Relaxed crystal structures

ZnSnN2 (Pna21), relaxed in HSEsol:
{"group": "Pna2_1", "cell": {"a": 5.801, "b": 6.681, "c": 5.42}, "sites": [["Zn", "4a", 0.0827, 0.125, 0], ["Sn", "4a", 0.0881, 0.625, 0.0004], ["N", "4a", 0.0806, 0.1252, 0.3764], ["N", "4a", 0.0818, 0.6247, 0.3791]]}
